Relaxed surfaces of Zr3Sc2B8Hg4 (P-3m1)

Miller indices refer to the conventional cell with roughly a = 3.2 Å, c = 26.5 Å. A slab's termination, or an adsorbate's site, needn't be the most stable one. Unless it was free, the lattice is the bulk crystal's, which may come from another functional.

A (0001) slab (8 B, 4 Hg, 2 Sc and 3 Zr atoms), relaxed in r2SCAN:
17
Lattice="3.192 0 0 -1.596 2.7644 0 0 0 38.886" pbc="T T F"
Hg 0 1.843 7.315
Hg 1.596 0.921 10.01
Sc 0 0 12.463
B 1.596 0.921 14.122
B 0 1.843 14.113
Zr 0 0 15.909
B 1.596 0.921 17.677
B 0 1.843 17.677
Zr 0 0 19.443
B 1.596 0.921 21.209
B 0 1.843 21.209
Zr 0 0 22.977
B 1.596 0.921 24.773
B 0 1.843 24.764
Sc 0 0 26.423
Hg 0 1.843 28.876
Hg 1.596 0.921 31.571

A (01-13) slab (32 B, 16 Hg, 8 Sc and 12 Zr atoms), relaxed in r2SCAN with the first 26 atoms held:
68
Lattice="3.192 0 0 -1.596 27.8054 0 0 0 25.3796" pbc="T T F"
B 0 4.53 10.663
Sc 1.596 19.501 10.812
B 1.596 25.021 11.017
B 0 21.34 11.202
Zr 0 26.981 11.371
B 1.596 4.817 11.539
B 0 1.135 11.724
Sc 0 6.656 11.929
Hg 1.596 9.241 12.087
B 1.596 21.626 12.078
Hg 0 11.949 12.206
Zr 0 23.606 12.425
B 1.596 1.412 12.603
B 1.596 25.569 12.777
Zr 0 3.375 12.954
Hg 0 15.032 13.174
B 1.596 5.355 13.301
Hg 1.596 17.74 13.293
Sc 0 20.325 13.45
B 0 25.846 13.656
B 1.596 22.164 13.841
Zr 0 0 14.009
B 0 5.641 14.177
B 1.596 1.959 14.362
Sc 1.596 7.48 14.568
B 0 22.451 14.717
Hg 1.596 16.517 7.268
Zr 0 1.815 7.782
Hg 0 13.831 7.766
B 1.596 24.114 7.824
Sc 0 19.055 7.872
B 1.596 3.562 8.185
B 0 24.254 8.302
B 1.596 20.466 8.727
Zr 1.596 26.244 8.775
B 0 3.93 8.904
B 1.596 0.369 9.123
Sc 1.596 5.769 9.25
Hg 1.596 11.103 9.169
Hg 0 8.392 9.261
B 0 20.794 9.477
Zr 1.596 22.76 9.758
B 0 0.632 9.967
B 0 24.756 10.134
Hg 0 16.939 10.256
Zr 1.596 2.541 10.387
Hg 1.596 14.226 10.491
Hg 1.596 12.755 14.889
Zr 1.596 24.44 14.992
Hg 0 10.042 15.124
B 0 2.225 15.246
B 0 26.349 15.412
Zr 1.596 4.221 15.621
B 0 6.187 15.903
Hg 0 18.589 16.119
Sc 1.596 21.212 16.13
Hg 1.596 15.877 16.21
B 1.596 26.612 16.257
B 0 23.051 16.475
Zr 1.596 0.737 16.605
B 1.596 6.515 16.652
B 0 2.727 17.078
B 1.596 23.419 17.194
Sc 0 7.926 17.507
B 1.596 2.867 17.556
Hg 0 13.15 17.614
Zr 0 25.166 17.598
Hg 1.596 10.464 18.112

A (10-14) slab (40 B, 20 Hg, 10 Sc and 15 Zr atoms), relaxed in r2SCAN with the first 27 atoms held:
85
Lattice="3.192 0 0 0 28.7512 0 0 0 27.6288" pbc="T T F"
B 0 0.212 11.581
Hg 1.596 8.317 11.963
B 0 21.003 12.258
B 1.596 28.61 12.433
Sc 1.596 19.125 12.474
Zr 0 26.625 12.603
Sc 1.596 5.373 12.733
B 1.596 24.639 12.774
B 0 3.495 12.949
Hg 1.596 16.181 13.244
B 0 24.287 13.626
B 1.596 3.152 13.804
Hg 0 10.316 13.794
Zr 1.596 22.298 13.795
Zr 0 1.138 13.963
Hg 1.596 13.12 13.964
B 0 20.283 13.954
B 1.596 27.9 14.133
Hg 0 7.254 14.515
B 1.596 19.94 14.81
Sc 0 18.062 15.025
B 0 27.547 14.984
Zr 1.596 25.562 15.155
Sc 0 4.31 15.285
B 0 23.576 15.326
B 1.596 2.432 15.501
Hg 0 15.118 15.795
Sc 1.596 7.016 7.275
Zr 0 28.656 7.59
B 1.596 26.864 7.83
B 0 5.551 8.021
Hg 0 12.288 8.13
Hg 1.596 18.228 8.182
Hg 1.596 15.159 8.282
Hg 0 9.294 8.495
B 0 26.43 8.505
Zr 1.596 24.422 8.707
B 1.596 5.195 8.752
Zr 0 3.226 8.886
B 1.596 1.241 9.05
B 0 22.616 9.032
B 1.596 22.162 9.716
Sc 0 20.274 9.831
B 0 0.896 9.87
Zr 1.596 27.697 10.109
Sc 0 6.448 10.183
B 0 25.692 10.224
B 1.596 4.538 10.408
Hg 0 17.191 10.742
Hg 1.596 11.207 10.898
Hg 0 14.095 11.131
B 1.596 25.333 11.061
B 0 4.18 11.234
Zr 0 23.377 11.31
Zr 1.596 2.175 11.416
B 1.596 21.358 11.401
B 1.596 23.21 16.163
B 0 2.098 16.346
Zr 0 21.236 16.272
Zr 1.596 0.07 16.453
B 1.596 19.253 16.51
Hg 1.596 9.341 16.635
B 0 26.852 16.71
Hg 0 12.221 16.847
Hg 1.596 6.261 17.006
B 0 18.909 17.349
Sc 1.596 16.986 17.562
B 1.596 26.5 17.551
Zr 0 24.445 17.725
Sc 1.596 3.228 17.918
B 1.596 22.463 17.867
B 0 1.352 18.012
B 0 22.044 18.559
B 1.596 0.925 18.697
Zr 1.596 20.239 18.875
B 0 18.235 19.001
Zr 0 27.91 19.038
Hg 1.596 14.143 19.238
B 1.596 25.817 19.324
Hg 0 8.306 19.491
Hg 0 5.253 19.587
Hg 1.596 11.156 19.623
B 1.596 17.872 19.72
B 0 25.64 19.779
Sc 0 16.412 20.472

A (10-13) slab (32 B, 16 Hg, 8 Sc and 12 Zr atoms), relaxed in r2SCAN with the first 28 atoms held:
68
Lattice="3.192 0 0 1.596 27.8054 0 0 0 25.3809" pbc="T T F"
B 3.192 20.79 10.66
Sc 1.596 5.831 10.812
B 1.596 0.313 11.019
B 3.192 3.981 11.199
Hg 1.596 13.658 11.327
Hg 3.192 10.85 11.415
Zr 1.596 26.156 11.371
B 1.596 20.527 11.543
B 3.192 24.195 11.724
Sc 3.192 18.676 11.93
B 1.596 3.717 12.083
Zr 3.192 1.726 12.426
Hg 3.192 7.867 12.414
B 1.596 23.922 12.604
B 3.192 27.566 12.777
Hg 3.192 15.816 12.967
Zr 3.192 21.957 12.955
B 1.596 19.966 13.298
Sc 3.192 5.007 13.451
B 1.596 27.293 13.657
B 1.596 3.156 13.838
Hg 3.192 12.833 13.966
Zr 3.192 25.332 14.01
Hg 1.596 10.025 14.054
B 3.192 19.702 14.181
B 1.596 23.37 14.362
Sc 1.596 17.852 14.569
B 3.192 2.893 14.721
Hg 3.192 17.394 7.712
B 1.596 1.222 7.825
Zr 3.192 23.527 7.78
Sc 3.192 6.259 7.906
B 1.596 21.803 8.192
B 3.192 1.078 8.303
Hg 3.192 14.325 8.332
Hg 1.596 11.519 8.544
B 1.596 4.837 8.723
Zr 3.192 26.896 8.775
B 3.192 21.422 8.914
Hg 1.596 8.581 9.066
B 1.596 24.969 9.127
Sc 1.596 19.565 9.191
B 3.192 4.533 9.486
Zr 1.596 2.561 9.764
B 3.192 24.701 9.968
B 3.192 0.571 10.135
Hg 1.596 16.62 10.348
Zr 1.596 22.793 10.392
Zr 1.596 0.89 14.989
Hg 1.596 7.063 15.033
B 3.192 23.112 15.246
B 1.596 26.787 15.413
Zr 1.596 21.122 15.617
B 3.192 19.15 15.895
Sc 1.596 4.118 16.19
Hg 1.596 15.102 16.315
B 3.192 26.519 16.254
B 3.192 2.261 16.467
Zr 1.596 24.593 16.606
B 1.596 18.846 16.658
Hg 1.596 12.164 16.837
Hg 3.192 9.358 17.049
B 3.192 22.605 17.078
B 1.596 1.88 17.189
Sc 3.192 17.424 17.475
Zr 3.192 0.156 17.601
B 1.596 22.461 17.556
Hg 3.192 6.289 17.669

A (01-11) slab (32 B, 16 Hg, 8 Sc and 12 Zr atoms), relaxed in r2SCAN with the first 30 atoms held:
68
Lattice="3.192 0 0 -1.596 26.6834 0 0 0 28.0172" pbc="T T F"
Sc 0 7.508 11.911
B 0 25.405 11.9
Hg 1.596 15.187 12.038
Zr 0 4.09 12.268
B 0 21.867 12.269
Zr 0 0.573 12.634
Hg 1.596 10.012 12.577
Hg 0 17.817 12.691
B 1.596 5.962 12.999
Zr 1.596 23.739 13
Hg 0 12.642 13.23
B 1.596 2.424 13.367
Sc 1.596 20.321 13.356
B 0 25.594 13.733
B 0 6.069 13.914
B 0 22.046 14.103
B 0 2.521 14.284
B 1.596 25.692 14.65
Sc 1.596 7.795 14.661
Hg 0 15.473 14.788
Zr 1.596 4.376 15.017
B 1.596 22.154 15.018
Hg 0 10.298 15.327
Zr 1.596 0.859 15.383
Hg 1.596 18.104 15.44
B 0 6.248 15.748
Zr 0 24.026 15.75
Hg 1.596 12.929 15.979
B 0 2.71 16.117
Sc 0 20.607 16.106
B 1.596 5.56 7.918
B 1.596 1.847 8.236
B 0 5.598 8.399
B 0 1.871 8.738
Sc 1.596 7.407 9.25
Hg 0 15.158 9.265
Zr 1.596 3.816 9.509
Hg 1.596 17.799 9.517
Hg 0 9.913 9.7
Zr 1.596 0.227 9.936
Hg 1.596 12.476 10.077
B 0 5.729 10.264
Zr 0 23.465 10.364
B 0 2.105 10.614
Sc 0 20.111 10.594
B 1.596 25.279 11.027
B 1.596 5.807 11.172
B 1.596 21.777 11.388
B 1.596 2.21 11.517
B 1.596 25.905 16.501
B 1.596 6.339 16.629
B 1.596 22.309 16.845
B 1.596 2.837 16.99
Sc 0 8.005 17.423
B 0 26.011 17.403
Zr 0 4.65 17.653
B 0 22.386 17.753
Hg 1.596 15.64 17.941
Zr 0 1.205 18.081
Hg 0 18.202 18.318
Hg 1.596 10.316 18.5
Zr 1.596 24.3 18.508
Hg 0 12.958 18.752
Sc 1.596 20.708 18.767
B 0 26.244 19.279
B 0 22.517 19.618
B 1.596 26.269 19.782
B 1.596 22.555 20.099

A (10-11) slab (32 B, 16 Hg, 8 Sc and 12 Zr atoms), relaxed in r2SCAN with the first 25 atoms held:
68
Lattice="3.192 0 0 1.596 26.6834 0 0 0 25.6772" pbc="T T F"
Sc 1.596 6.649 10.972
B 1.596 24.544 10.983
Hg 3.192 16.863 11.109
B 3.192 1.374 11.349
B 3.192 20.913 11.531
B 3.192 4.912 11.717
B 3.192 24.451 11.9
Hg 3.192 8.962 12.139
B 1.596 1.28 12.266
Sc 1.596 19.175 12.277
B 1.596 4.828 12.635
Zr 1.596 22.594 12.633
Hg 3.192 14.136 12.678
Zr 1.596 26.111 12.999
Hg 1.596 11.401 13.32
Zr 3.192 2.944 13.365
B 3.192 20.71 13.363
Sc 3.192 6.363 13.721
B 3.192 24.258 13.732
Hg 1.596 16.576 13.859
B 1.596 1.087 14.098
B 1.596 20.626 14.281
B 1.596 4.625 14.467
B 1.596 24.164 14.649
Hg 1.596 8.675 14.889
Hg 1.596 11.767 7.228
Zr 1.596 26.669 7.605
Zr 3.192 3.468 7.972
Sc 3.192 6.764 8.214
Hg 1.596 17.02 8.279
B 3.192 21.231 8.257
B 3.192 25.019 8.341
B 1.596 1.651 8.644
B 1.596 21.196 8.736
B 1.596 5.143 9.01
Hg 1.596 9.177 8.963
B 1.596 24.81 9.119
B 3.192 1.555 9.527
Sc 3.192 19.344 9.531
Hg 1.596 14.224 9.625
B 3.192 5.068 9.901
Zr 3.192 22.952 9.863
Zr 3.192 26.431 10.309
Hg 3.192 11.548 10.386
Zr 1.596 3.208 10.634
B 1.596 20.988 10.613
B 3.192 0.974 15.009
Sc 3.192 18.866 15.069
Zr 3.192 22.289 15.312
B 3.192 4.582 15.381
Hg 1.596 13.998 15.613
Zr 3.192 25.752 15.754
Zr 1.596 2.686 16.097
B 1.596 20.477 16.102
Hg 3.192 11.325 16.374
Sc 1.596 6.218 16.477
B 1.596 23.923 16.494
B 3.192 0.768 16.898
B 3.192 20.385 16.98
Hg 3.192 16.342 17.075
B 3.192 4.398 17.258
B 3.192 23.712 17.276
B 1.596 0.744 17.408
Hg 3.192 8.543 17.727
B 1.596 4.332 17.752
Sc 1.596 18.763 17.8
Zr 1.596 22.093 18.018
Hg 3.192 13.742 18.782
